Relaxed structures from a DFT study of these cases:
- a 2-atom Ag cluster on Ta(110)
- a single Ag adatom on Ta(110)
- a 3-atom Ag cluster on Ta(110)
- a 4-atom Ag cluster on Ta(110)
- a 5-atom Ag cluster on Ta(110)
- a 6-atom Ag cluster on Ta(110)

They can include metastable forms and reference structures, such as a clean host or a free molecule. Learned potentials proposed many of the starting structures, and made any amorphous part.

A slab (Ag4Ta96), relaxed in PBEsol with the first 48 atoms held:
100
Lattice="11.3674 -8.038 0 7.5783 10.7173 0 0 0 25.4016" pbc="T T F"
Ta 7.579 -5.358 1.992
Ta 10.42 -5.358 1.992
Ta 3.789 -2.68 1.992
Ta 6.631 -2.68 1.992
Ta 9.473 -2.68 1.992
Ta 12.314 -2.68 1.992
Ta 0 0 1.992
Ta 2.842 0 1.992
Ta 5.684 0 1.992
Ta 8.526 0 1.992
Ta 11.367 0 1.992
Ta 14.209 0 1.992
Ta 1.895 2.68 1.992
Ta 4.737 2.68 1.992
Ta 7.579 2.68 1.992
Ta 10.42 2.68 1.992
Ta 13.262 2.68 1.992
Ta 16.104 2.68 1.992
Ta 3.789 5.358 1.992
Ta 6.631 5.358 1.992
Ta 9.473 5.358 1.992
Ta 12.314 5.358 1.992
Ta 5.684 8.038 1.992
Ta 8.526 8.038 1.992
Ta 9.473 -6.698 4.312
Ta 5.684 -4.019 4.312
Ta 8.526 -4.019 4.312
Ta 11.367 -4.019 4.312
Ta 1.895 -1.34 4.312
Ta 4.737 -1.34 4.312
Ta 7.579 -1.34 4.312
Ta 10.42 -1.34 4.312
Ta 13.262 -1.34 4.312
Ta 0.947 1.34 4.312
Ta 3.789 1.34 4.312
Ta 6.631 1.34 4.312
Ta 9.473 1.34 4.312
Ta 12.314 1.34 4.312
Ta 15.156 1.34 4.312
Ta 2.842 4.019 4.312
Ta 5.684 4.019 4.312
Ta 8.526 4.019 4.312
Ta 11.367 4.019 4.312
Ta 14.209 4.019 4.312
Ta 4.737 6.698 4.312
Ta 7.579 6.698 4.312
Ta 10.42 6.698 4.312
Ta 6.631 9.378 4.312
Ta 10.419 -5.36 6.614
Ta 6.628 -2.683 6.619
Ta 9.473 -2.68 6.616
Ta 12.316 -2.678 6.614
Ta 0.009 0.014 6.598
Ta 2.855 0.009 6.589
Ta 5.689 -0.003 6.606
Ta 8.528 0.004 6.619
Ta 11.371 0.005 6.623
Ta 14.212 0.004 6.629
Ta 1.894 2.68 6.601
Ta 4.733 2.664 6.589
Ta 7.579 2.682 6.621
Ta 10.421 2.685 6.626
Ta 13.26 2.681 6.627
Ta 16.101 2.675 6.629
Ta 3.779 5.345 6.598
Ta 6.62 5.348 6.612
Ta 9.467 5.363 6.636
Ta 12.31 5.356 6.626
Ta 15.153 5.354 6.623
Ta 5.683 8.039 6.647
Ta 11.365 8.036 6.621
Ta 8.532 8.052 6.612
Ta 12.32 -6.684 8.836
Ta 8.525 -4.022 8.833
Ta 11.369 -4.02 8.834
Ta 14.197 -4.028 8.836
Ta 1.944 -1.299 8.844
Ta 4.751 -1.337 8.848
Ta 7.579 -1.34 8.836
Ta 10.423 -1.338 8.833
Ta 3.804 1.329 8.835
Ta 6.634 1.325 8.848
Ta 9.476 1.348 8.842
Ta 12.32 1.348 8.842
Ta 5.662 3.959 8.844
Ta 11.354 4.029 8.846
Ta 14.203 4.011 8.842
Ta 13.256 6.693 8.842
Ta 9.469 -6.697 8.852
Ta 16.054 -1.407 8.865
Ta 13.259 -1.337 8.852
Ta 15.21 1.302 8.893
Ta 18.045 1.409 8.865
Ta 8.489 4.039 8.887
Ta 7.552 6.717 8.854
Ta 10.389 6.727 8.887
Ag 16.994 0.04 11.036
Ag 6.714 5.345 11.048
Ag 8.566 7.964 11.049
Ag 7.04 7.079 13.129

A slab (Ag5Ta96), relaxed in r2SCAN+rVV10 with the first 48 atoms held:
101
Lattice="11.4114 -8.0691 0 7.6076 10.7588 0 0 0 25.5" pbc="T T F"
Ta 7.608 -5.379 2
Ta 10.46 -5.379 2
Ta 3.804 -2.69 2
Ta 6.657 -2.69 2
Ta 9.51 -2.69 2
Ta 12.362 -2.69 2
Ta 0 0 2
Ta 2.853 0 2
Ta 5.706 0 2
Ta 8.559 0 2
Ta 11.411 0 2
Ta 14.264 0 2
Ta 1.902 2.69 2
Ta 4.755 2.69 2
Ta 7.608 2.69 2
Ta 10.46 2.69 2
Ta 13.313 2.69 2
Ta 16.166 2.69 2
Ta 3.804 5.379 2
Ta 6.657 5.379 2
Ta 9.51 5.379 2
Ta 12.362 5.379 2
Ta 5.706 8.069 2
Ta 8.559 8.069 2
Ta 9.51 -6.724 4.329
Ta 5.706 -4.035 4.329
Ta 8.559 -4.035 4.329
Ta 11.411 -4.035 4.329
Ta 1.902 -1.345 4.329
Ta 4.755 -1.345 4.329
Ta 7.608 -1.345 4.329
Ta 10.46 -1.345 4.329
Ta 13.313 -1.345 4.329
Ta 0.951 1.345 4.329
Ta 3.804 1.345 4.329
Ta 6.657 1.345 4.329
Ta 9.51 1.345 4.329
Ta 12.362 1.345 4.329
Ta 15.215 1.345 4.329
Ta 2.853 4.035 4.329
Ta 5.706 4.035 4.329
Ta 8.559 4.035 4.329
Ta 11.411 4.035 4.329
Ta 14.264 4.035 4.329
Ta 4.755 6.724 4.329
Ta 7.608 6.724 4.329
Ta 10.46 6.724 4.329
Ta 6.657 9.414 4.329
Ta 11.415 -8.059 6.645
Ta 3.814 -2.686 6.633
Ta 6.656 -2.713 6.619
Ta 12.375 -2.67 6.634
Ta 2.864 0.007 6.641
Ta 5.702 -0.021 6.623
Ta 11.415 0.021 6.623
Ta 14.254 -0.007 6.641
Ta 4.742 2.67 6.633
Ta 10.461 2.713 6.619
Ta 13.303 2.686 6.633
Ta 16.151 2.658 6.606
Ta 9.515 5.405 6.618
Ta 12.362 5.379 6.634
Ta 15.21 5.353 6.618
Ta 5.702 8.059 6.645
Ta 8.574 8.101 6.606
Ta 10.47 -5.373 6.674
Ta 9.517 -2.689 6.69
Ta 8.559 0 6.695
Ta 1.907 2.697 6.655
Ta 7.6 2.689 6.69
Ta 3.799 5.372 6.655
Ta 6.647 5.373 6.674
Ta 12.341 -6.698 8.91
Ta 8.55 -4.166 8.918
Ta 5.716 -4.041 8.886
Ta 11.447 -3.939 8.927
Ta 7.595 -1.487 8.928
Ta 4.769 -1.352 8.889
Ta 1.914 -1.33 8.874
Ta 13.316 -1.341 8.902
Ta 10.479 -1.219 8.924
Ta 6.638 1.219 8.924
Ta 3.802 1.341 8.902
Ta 15.203 1.33 8.874
Ta 12.348 1.351 8.889
Ta 9.522 1.487 8.929
Ta 5.67 3.939 8.927
Ta 17.08 3.927 8.867
Ta 2.853 4.035 8.92
Ta 11.401 4.041 8.886
Ta 14.256 4.025 8.877
Ta 8.567 4.166 8.918
Ta 4.776 6.698 8.91
Ta 10.469 6.734 8.877
Ta 7.644 6.832 8.867
Ta 6.657 9.414 8.898
Ag 10.479 -5.448 11.031
Ag 6.64 5.446 11.031
Ag 9.535 -2.702 11.069
Ag 8.559 -0.001 11.068
Ag 7.584 2.701 11.069

A slab (Ag5Ta96), relaxed in r2SCAN+rVV10 with the first 48 atoms held:
101
Lattice="11.4114 -8.0691 0 7.6076 10.7588 0 0 0 25.5" pbc="T T F"
Ta 7.608 -5.379 2
Ta 10.46 -5.379 2
Ta 3.804 -2.69 2
Ta 6.657 -2.69 2
Ta 9.51 -2.69 2
Ta 12.362 -2.69 2
Ta 0 0 2
Ta 2.853 0 2
Ta 5.706 0 2
Ta 8.559 0 2
Ta 11.411 0 2
Ta 14.264 0 2
Ta 1.902 2.69 2
Ta 4.755 2.69 2
Ta 7.608 2.69 2
Ta 10.46 2.69 2
Ta 13.313 2.69 2
Ta 16.166 2.69 2
Ta 3.804 5.379 2
Ta 6.657 5.379 2
Ta 9.51 5.379 2
Ta 12.362 5.379 2
Ta 5.706 8.069 2
Ta 8.559 8.069 2
Ta 9.51 -6.724 4.329
Ta 5.706 -4.035 4.329
Ta 8.559 -4.035 4.329
Ta 11.411 -4.035 4.329
Ta 1.902 -1.345 4.329
Ta 4.755 -1.345 4.329
Ta 7.608 -1.345 4.329
Ta 10.46 -1.345 4.329
Ta 13.313 -1.345 4.329
Ta 0.951 1.345 4.329
Ta 3.804 1.345 4.329
Ta 6.657 1.345 4.329
Ta 9.51 1.345 4.329
Ta 12.362 1.345 4.329
Ta 15.215 1.345 4.329
Ta 2.853 4.035 4.329
Ta 5.706 4.035 4.329
Ta 8.559 4.035 4.329
Ta 11.411 4.035 4.329
Ta 14.264 4.035 4.329
Ta 4.755 6.724 4.329
Ta 7.608 6.724 4.329
Ta 10.46 6.724 4.329
Ta 6.657 9.414 4.329
Ta 13.326 -5.353 6.604
Ta 3.805 -2.673 6.638
Ta 6.662 -2.679 6.611
Ta 9.51 -2.699 6.632
Ta 12.365 -2.681 6.635
Ta 2.856 0.016 6.623
Ta 5.697 -0.004 6.625
Ta 8.55 -0.025 6.603
Ta 11.416 0.002 6.644
Ta 14.273 0.01 6.649
Ta 4.76 2.691 6.627
Ta 7.598 2.667 6.611
Ta 10.456 2.676 6.648
Ta 3.812 5.387 6.637
Ta 6.656 5.362 6.624
Ta 12.37 5.397 6.649
Ta 5.7 8.053 6.632
Ta 10.454 -5.386 6.655
Ta 13.314 2.698 6.67
Ta 16.163 2.686 6.662
Ta 19.009 2.683 6.678
Ta 9.516 5.388 6.702
Ta 15.208 5.376 6.655
Ta 8.557 8.071 6.692
Ta 12.401 -6.617 8.861
Ta 5.755 -3.979 8.877
Ta 8.569 -4.036 8.89
Ta 11.404 -4.013 8.884
Ta 7.611 -1.351 8.868
Ta 10.466 -1.364 8.883
Ta 4.744 -1.329 8.9
Ta 13.319 -1.336 8.874
Ta 1.908 -1.235 8.928
Ta 9.477 1.245 8.868
Ta 6.646 1.333 8.875
Ta 3.813 1.351 8.877
Ta 12.344 1.357 8.921
Ta 15.212 1.355 8.911
Ta 8.521 3.914 8.912
Ta 2.859 4.04 8.866
Ta 5.711 4.025 8.887
Ta 17.129 4.007 8.925
Ta 11.4 4.056 8.904
Ta 14.25 4.055 8.942
Ta 7.597 6.608 8.928
Ta 4.757 6.726 8.889
Ta 6.62 9.322 8.925
Ta 10.495 6.844 8.968
Ag 11.394 -7.998 11.03
Ag 10.486 2.648 11.059
Ag 9.462 5.376 11.102
Ag 12.413 5.357 11.082
Ag 8.512 8.084 11.087

A slab (Ag5Ta96), relaxed in r2SCAN+rVV10 with the first 48 atoms held:
101
Lattice="11.4114 -8.0691 0 7.6076 10.7588 0 0 0 25.5" pbc="T T F"
Ta 7.608 -5.379 2
Ta 10.46 -5.379 2
Ta 3.804 -2.69 2
Ta 6.657 -2.69 2
Ta 9.51 -2.69 2
Ta 12.362 -2.69 2
Ta 0 0 2
Ta 2.853 0 2
Ta 5.706 0 2
Ta 8.559 0 2
Ta 11.411 0 2
Ta 14.264 0 2
Ta 1.902 2.69 2
Ta 4.755 2.69 2
Ta 7.608 2.69 2
Ta 10.46 2.69 2
Ta 13.313 2.69 2
Ta 16.166 2.69 2
Ta 3.804 5.379 2
Ta 6.657 5.379 2
Ta 9.51 5.379 2
Ta 12.362 5.379 2
Ta 5.706 8.069 2
Ta 8.559 8.069 2
Ta 9.51 -6.724 4.329
Ta 5.706 -4.035 4.329
Ta 8.559 -4.035 4.329
Ta 11.411 -4.035 4.329
Ta 1.902 -1.345 4.329
Ta 4.755 -1.345 4.329
Ta 7.608 -1.345 4.329
Ta 10.46 -1.345 4.329
Ta 13.313 -1.345 4.329
Ta 0.951 1.345 4.329
Ta 3.804 1.345 4.329
Ta 6.657 1.345 4.329
Ta 9.51 1.345 4.329
Ta 12.362 1.345 4.329
Ta 15.215 1.345 4.329
Ta 2.853 4.035 4.329
Ta 5.706 4.035 4.329
Ta 8.559 4.035 4.329
Ta 11.411 4.035 4.329
Ta 14.264 4.035 4.329
Ta 4.755 6.724 4.329
Ta 7.608 6.724 4.329
Ta 10.46 6.724 4.329
Ta 6.657 9.414 4.329
Ta 7.608 -5.38 6.65
Ta 9.51 -2.69 6.65
Ta 12.372 -2.679 6.625
Ta 8.565 0.013 6.625
Ta 11.426 0.021 6.593
Ta 14.274 -0.007 6.622
Ta 7.601 2.688 6.64
Ta 10.451 2.696 6.622
Ta 13.298 2.669 6.593
Ta 16.159 2.677 6.625
Ta 3.804 5.373 6.64
Ta 6.657 5.38 6.641
Ta 9.509 5.386 6.64
Ta 12.353 5.369 6.625
Ta 5.712 8.071 6.64
Ta 11.415 -8.059 6.663
Ta 10.459 -5.379 6.679
Ta 13.305 -5.386 6.663
Ta 3.813 -2.684 6.663
Ta 6.658 -2.691 6.679
Ta 2.853 0 6.655
Ta 5.703 -0.01 6.663
Ta 4.748 2.68 6.653
Ta 8.566 8.079 6.653
Ta 10.524 -1.254 8.826
Ta 14.2 3.944 8.826
Ta 11.446 -3.964 8.913
Ta 1.918 -1.323 8.883
Ta 7.663 -1.289 8.914
Ta 13.34 -1.341 8.884
Ta 16.165 -1.344 8.87
Ta 3.788 1.323 8.883
Ta 6.653 1.346 8.891
Ta 12.362 1.345 8.866
Ta 15.22 1.319 8.884
Ta 9.504 1.371 8.884
Ta 2.855 4.032 8.891
Ta 5.703 4.031 8.87
Ta 8.559 4.034 8.87
Ta 11.385 4.031 8.884
Ta 17.063 3.979 8.912
Ta 7.611 6.729 8.87
Ta 10.459 6.727 8.89
Ta 13.28 6.654 8.913
Ta 6.66 9.413 8.891
Ta 12.3 -6.68 8.951
Ta 8.558 -4.034 8.953
Ta 4.818 -1.389 8.952
Ag 10.389 -5.328 11.141
Ag 6.734 -2.744 11.142
Ag 9.63 -2.525 11.073
Ag 15.101 5.211 11.073
Ag 8.562 -4.037 13.05

A slab (Ag5Ta96), relaxed in RPBE with the first 48 atoms held:
101
Lattice="11.5673 -8.1793 0 7.7115 10.9058 0 0 0 25.8483" pbc="T T F"
Ta 7.712 -5.453 2.027
Ta 10.603 -5.452 2.027
Ta 3.856 -2.727 2.027
Ta 6.748 -2.727 2.027
Ta 9.64 -2.727 2.027
Ta 12.531 -2.727 2.027
Ta 0 0 2.027
Ta 2.892 0 2.027
Ta 5.784 0 2.027
Ta 8.676 0 2.027
Ta 11.567 0 2.027
Ta 14.459 0 2.027
Ta 1.928 2.727 2.027
Ta 4.82 2.727 2.027
Ta 7.712 2.727 2.027
Ta 10.603 2.727 2.027
Ta 13.495 2.727 2.027
Ta 16.387 2.727 2.027
Ta 3.856 5.452 2.027
Ta 6.748 5.452 2.027
Ta 9.64 5.452 2.027
Ta 12.531 5.452 2.027
Ta 5.784 8.179 2.027
Ta 8.676 8.179 2.027
Ta 9.64 -6.816 4.388
Ta 5.784 -4.09 4.388
Ta 8.676 -4.09 4.388
Ta 11.567 -4.09 4.388
Ta 1.928 -1.363 4.388
Ta 4.82 -1.363 4.388
Ta 7.712 -1.363 4.388
Ta 10.603 -1.363 4.388
Ta 13.495 -1.363 4.388
Ta 0.964 1.363 4.388
Ta 3.856 1.363 4.388
Ta 6.748 1.363 4.388
Ta 9.64 1.363 4.388
Ta 12.531 1.363 4.388
Ta 15.423 1.363 4.388
Ta 2.892 4.09 4.388
Ta 5.784 4.09 4.388
Ta 8.676 4.09 4.388
Ta 11.567 4.09 4.388
Ta 14.459 4.09 4.388
Ta 4.82 6.816 4.388
Ta 7.712 6.816 4.388
Ta 10.603 6.816 4.388
Ta 6.748 9.542 4.388
Ta 11.571 -8.17 6.737
Ta 3.868 -2.723 6.725
Ta 6.75 -2.748 6.712
Ta 12.541 -2.709 6.727
Ta 2.904 0.006 6.733
Ta 5.784 -0.019 6.717
Ta 11.567 0.019 6.717
Ta 14.447 -0.006 6.733
Ta 1.933 2.732 6.745
Ta 4.81 2.709 6.727
Ta 10.601 2.749 6.712
Ta 13.483 2.723 6.725
Ta 16.371 2.696 6.697
Ta 3.85 5.448 6.745
Ta 15.42 5.428 6.713
Ta 9.642 5.477 6.713
Ta 12.531 5.453 6.726
Ta 5.78 8.17 6.737
Ta 8.692 8.21 6.697
Ta 10.613 -5.446 6.768
Ta 9.647 -2.726 6.789
Ta 8.675 0 6.793
Ta 7.704 2.727 6.789
Ta 6.737 5.446 6.768
Ta 12.516 -6.795 9.02
Ta 8.673 -4.218 9.043
Ta 5.801 -4.095 8.989
Ta 11.596 -4.004 9.049
Ta 7.707 -1.503 9.049
Ta 1.939 -1.352 8.982
Ta 4.841 -1.368 8.994
Ta 13.492 -1.36 9.005
Ta 10.618 -1.244 9.047
Ta 6.733 1.244 9.047
Ta 3.859 1.361 9.005
Ta 12.509 1.369 8.994
Ta 15.412 1.352 8.982
Ta 9.643 1.503 9.048
Ta 5.755 4.004 9.048
Ta 17.316 3.987 8.983
Ta 2.892 4.09 9.019
Ta 11.55 4.096 8.989
Ta 14.452 4.081 8.985
Ta 8.678 4.218 9.044
Ta 4.835 6.795 9.02
Ta 10.61 6.826 8.985
Ta 7.747 6.918 8.982
Ta 6.748 9.542 9.008
Ag 10.706 -5.603 11.226
Ag 6.639 5.606 11.226
Ag 9.707 -2.763 11.268
Ag 8.675 0.001 11.265
Ag 7.64 2.766 11.268

A slab (Ag5Ta96), relaxed in PBEsol with the first 48 atoms held:
101
Lattice="11.3674 -8.038 0 7.5783 10.7173 0 0 0 25.4016" pbc="T T F"
Ta 7.579 -5.358 1.992
Ta 10.42 -5.358 1.992
Ta 3.789 -2.68 1.992
Ta 6.631 -2.68 1.992
Ta 9.473 -2.68 1.992
Ta 12.314 -2.68 1.992
Ta 0 0 1.992
Ta 2.842 0 1.992
Ta 5.684 0 1.992
Ta 8.526 0 1.992
Ta 11.367 0 1.992
Ta 14.209 0 1.992
Ta 1.895 2.68 1.992
Ta 4.737 2.68 1.992
Ta 7.579 2.68 1.992
Ta 10.42 2.68 1.992
Ta 13.262 2.68 1.992
Ta 16.104 2.68 1.992
Ta 3.789 5.358 1.992
Ta 6.631 5.358 1.992
Ta 9.473 5.358 1.992
Ta 12.314 5.358 1.992
Ta 5.684 8.038 1.992
Ta 8.526 8.038 1.992
Ta 9.473 -6.698 4.312
Ta 5.684 -4.019 4.312
Ta 8.526 -4.019 4.312
Ta 11.367 -4.019 4.312
Ta 1.895 -1.34 4.312
Ta 4.737 -1.34 4.312
Ta 7.579 -1.34 4.312
Ta 10.42 -1.34 4.312
Ta 13.262 -1.34 4.312
Ta 0.947 1.34 4.312
Ta 3.789 1.34 4.312
Ta 6.631 1.34 4.312
Ta 9.473 1.34 4.312
Ta 12.314 1.34 4.312
Ta 15.156 1.34 4.312
Ta 2.842 4.019 4.312
Ta 5.684 4.019 4.312
Ta 8.526 4.019 4.312
Ta 11.367 4.019 4.312
Ta 14.209 4.019 4.312
Ta 4.737 6.698 4.312
Ta 7.579 6.698 4.312
Ta 10.42 6.698 4.312
Ta 6.631 9.378 4.312
Ta 11.372 -8.026 6.619
Ta 10.43 -5.35 6.648
Ta 3.799 -2.676 6.606
Ta 6.631 -2.701 6.592
Ta 12.327 -2.662 6.607
Ta 2.852 0.007 6.615
Ta 5.682 -0.019 6.597
Ta 11.369 0.019 6.597
Ta 14.2 -0.007 6.614
Ta 16.09 2.648 6.579
Ta 1.898 2.685 6.63
Ta 4.725 2.662 6.607
Ta 10.42 2.7 6.592
Ta 13.252 2.676 6.606
Ta 6.622 5.35 6.649
Ta 15.152 5.335 6.591
Ta 3.786 5.353 6.63
Ta 9.478 5.382 6.591
Ta 12.315 5.359 6.605
Ta 5.679 8.026 6.619
Ta 8.54 8.069 6.58
Ta 9.48 -2.678 6.666
Ta 8.526 0 6.67
Ta 7.572 2.678 6.666
Ta 5.693 -4.027 8.842
Ta 1.905 -1.322 8.833
Ta 4.751 -1.346 8.847
Ta 12.301 1.346 8.847
Ta 15.146 1.323 8.833
Ta 17.015 3.915 8.831
Ta 11.358 4.027 8.842
Ta 14.203 4.008 8.836
Ta 10.426 6.71 8.836
Ta 7.614 6.803 8.831
Ta 12.292 -6.67 8.883
Ta 8.515 -4.149 8.889
Ta 11.401 -3.921 8.895
Ta 7.566 -1.481 8.896
Ta 13.265 -1.337 8.858
Ta 10.439 -1.214 8.893
Ta 6.612 1.214 8.893
Ta 3.786 1.337 8.858
Ta 9.485 1.481 8.896
Ta 5.65 3.921 8.895
Ta 2.842 4.019 8.877
Ta 8.536 4.149 8.889
Ta 4.76 6.67 8.883
Ta 6.631 9.378 8.855
Ag 10.421 -5.409 10.977
Ag 9.491 -2.683 11.018
Ag 8.526 0 11.015
Ag 7.562 2.683 11.018
Ag 6.631 5.408 10.978

A slab (Ag5Ta96), relaxed in RPBE with the first 48 atoms held:
101
Lattice="11.5673 -8.1793 0 7.7115 10.9058 0 0 0 25.8483" pbc="T T F"
Ta 7.712 -5.453 2.027
Ta 10.603 -5.452 2.027
Ta 3.856 -2.727 2.027
Ta 6.748 -2.727 2.027
Ta 9.64 -2.727 2.027
Ta 12.531 -2.727 2.027
Ta 0 0 2.027
Ta 2.892 0 2.027
Ta 5.784 0 2.027
Ta 8.676 0 2.027
Ta 11.567 0 2.027
Ta 14.459 0 2.027
Ta 1.928 2.727 2.027
Ta 4.82 2.727 2.027
Ta 7.712 2.727 2.027
Ta 10.603 2.727 2.027
Ta 13.495 2.727 2.027
Ta 16.387 2.727 2.027
Ta 3.856 5.452 2.027
Ta 6.748 5.452 2.027
Ta 9.64 5.452 2.027
Ta 12.531 5.452 2.027
Ta 5.784 8.179 2.027
Ta 8.676 8.179 2.027
Ta 9.64 -6.816 4.388
Ta 5.784 -4.09 4.388
Ta 8.676 -4.09 4.388
Ta 11.567 -4.09 4.388
Ta 1.928 -1.363 4.388
Ta 4.82 -1.363 4.388
Ta 7.712 -1.363 4.388
Ta 10.603 -1.363 4.388
Ta 13.495 -1.363 4.388
Ta 0.964 1.363 4.388
Ta 3.856 1.363 4.388
Ta 6.748 1.363 4.388
Ta 9.64 1.363 4.388
Ta 12.531 1.363 4.388
Ta 15.423 1.363 4.388
Ta 2.892 4.09 4.388
Ta 5.784 4.09 4.388
Ta 8.676 4.09 4.388
Ta 11.567 4.09 4.388
Ta 14.459 4.09 4.388
Ta 4.82 6.816 4.388
Ta 7.712 6.816 4.388
Ta 10.603 6.816 4.388
Ta 6.748 9.542 4.388
Ta 12.537 -2.717 6.719
Ta 2.892 0 6.745
Ta 8.683 0.009 6.719
Ta 11.58 0.017 6.693
Ta 14.467 -0.005 6.714
Ta 4.812 2.716 6.745
Ta 7.707 2.724 6.733
Ta 10.596 2.732 6.715
Ta 13.483 2.709 6.693
Ta 16.38 2.718 6.719
Ta 3.855 5.448 6.733
Ta 12.525 5.443 6.719
Ta 6.748 5.453 6.734
Ta 9.64 5.458 6.733
Ta 5.788 8.182 6.733
Ta 8.683 8.19 6.745
Ta 11.568 -8.169 6.756
Ta 7.712 -5.452 6.751
Ta 10.602 -5.452 6.776
Ta 13.486 -5.457 6.756
Ta 3.865 -2.722 6.756
Ta 6.749 -2.727 6.775
Ta 9.639 -2.727 6.751
Ta 5.783 -0.01 6.756
Ta 11.595 -4.022 9.032
Ta 13.518 -1.36 8.984
Ta 1.943 -1.343 8.991
Ta 7.766 -1.315 9.031
Ta 10.656 -1.289 8.965
Ta 3.842 1.343 8.991
Ta 15.428 1.34 8.984
Ta 6.745 1.362 9.001
Ta 9.635 1.386 8.984
Ta 12.531 1.364 8.98
Ta 14.406 4.015 8.965
Ta 17.297 4.04 9.033
Ta 2.892 4.086 9.001
Ta 5.782 4.087 8.98
Ta 8.675 4.09 8.986
Ta 11.544 4.087 8.984
Ta 13.467 6.748 9.031
Ta 4.82 6.816 8.986
Ta 7.713 6.818 8.98
Ta 10.603 6.82 9.001
Ta 6.751 9.543 9.002
Ta 12.472 -6.774 9.053
Ta 8.675 -4.09 9.086
Ta 4.88 -1.406 9.054
Ag 10.613 -5.46 11.334
Ag 6.735 -2.718 11.332
Ag 9.736 -2.589 11.287
Ag 15.323 5.314 11.288
Ag 8.67 -4.085 13.413

A slab (Ag5Ta96), relaxed in PBEsol with the first 48 atoms held:
101
Lattice="11.3674 -8.038 0 7.5783 10.7173 0 0 0 25.4016" pbc="T T F"
Ta 7.579 -5.358 1.992
Ta 10.42 -5.358 1.992
Ta 3.789 -2.68 1.992
Ta 6.631 -2.68 1.992
Ta 9.473 -2.68 1.992
Ta 12.314 -2.68 1.992
Ta 0 0 1.992
Ta 2.842 0 1.992
Ta 5.684 0 1.992
Ta 8.526 0 1.992
Ta 11.367 0 1.992
Ta 14.209 0 1.992
Ta 1.895 2.68 1.992
Ta 4.737 2.68 1.992
Ta 7.579 2.68 1.992
Ta 10.42 2.68 1.992
Ta 13.262 2.68 1.992
Ta 16.104 2.68 1.992
Ta 3.789 5.358 1.992
Ta 6.631 5.358 1.992
Ta 9.473 5.358 1.992
Ta 12.314 5.358 1.992
Ta 5.684 8.038 1.992
Ta 8.526 8.038 1.992
Ta 9.473 -6.698 4.312
Ta 5.684 -4.019 4.312
Ta 8.526 -4.019 4.312
Ta 11.367 -4.019 4.312
Ta 1.895 -1.34 4.312
Ta 4.737 -1.34 4.312
Ta 7.579 -1.34 4.312
Ta 10.42 -1.34 4.312
Ta 13.262 -1.34 4.312
Ta 0.947 1.34 4.312
Ta 3.789 1.34 4.312
Ta 6.631 1.34 4.312
Ta 9.473 1.34 4.312
Ta 12.314 1.34 4.312
Ta 15.156 1.34 4.312
Ta 2.842 4.019 4.312
Ta 5.684 4.019 4.312
Ta 8.526 4.019 4.312
Ta 11.367 4.019 4.312
Ta 14.209 4.019 4.312
Ta 4.737 6.698 4.312
Ta 7.579 6.698 4.312
Ta 10.42 6.698 4.312
Ta 6.631 9.378 4.312
Ta 11.371 -8.028 6.639
Ta 7.579 -5.358 6.627
Ta 13.253 -5.365 6.639
Ta 3.798 -2.673 6.639
Ta 9.472 -2.68 6.627
Ta 12.323 -2.671 6.598
Ta 2.842 0 6.631
Ta 5.68 -0.01 6.639
Ta 8.531 0.011 6.598
Ta 11.381 0.02 6.568
Ta 14.219 -0.007 6.594
Ta 4.729 2.669 6.628
Ta 7.572 2.678 6.614
Ta 10.411 2.686 6.594
Ta 13.248 2.66 6.568
Ta 16.099 2.669 6.598
Ta 3.789 5.352 6.614
Ta 6.631 5.359 6.616
Ta 9.473 5.365 6.614
Ta 12.306 5.35 6.598
Ta 5.69 8.04 6.614
Ta 8.533 8.049 6.628
Ta 10.42 -5.358 6.656
Ta 6.632 -2.68 6.656
Ta 1.91 -1.318 8.846
Ta 10.482 -1.252 8.793
Ta 13.289 -1.337 8.838
Ta 3.774 1.318 8.846
Ta 12.315 1.34 8.829
Ta 15.163 1.313 8.838
Ta 9.466 1.366 8.838
Ta 14.147 3.931 8.793
Ta 5.68 4.014 8.833
Ta 8.525 4.019 8.835
Ta 11.34 4.016 8.838
Ta 4.736 6.699 8.835
Ta 7.582 6.703 8.833
Ta 12.252 -6.653 8.915
Ta 8.525 -4.019 8.925
Ta 11.403 -3.949 8.882
Ta 4.8 -1.384 8.915
Ta 7.633 -1.284 8.882
Ta 6.627 1.341 8.853
Ta 2.845 4.015 8.853
Ta 16.997 3.963 8.882
Ta 13.228 6.628 8.882
Ta 10.418 6.702 8.853
Ta 6.636 9.376 8.853
Ag 9.591 -2.517 11.021
Ag 15.043 5.193 11.021
Ag 10.339 -5.301 11.086
Ag 6.716 -2.739 11.086
Ag 8.527 -4.02 12.98
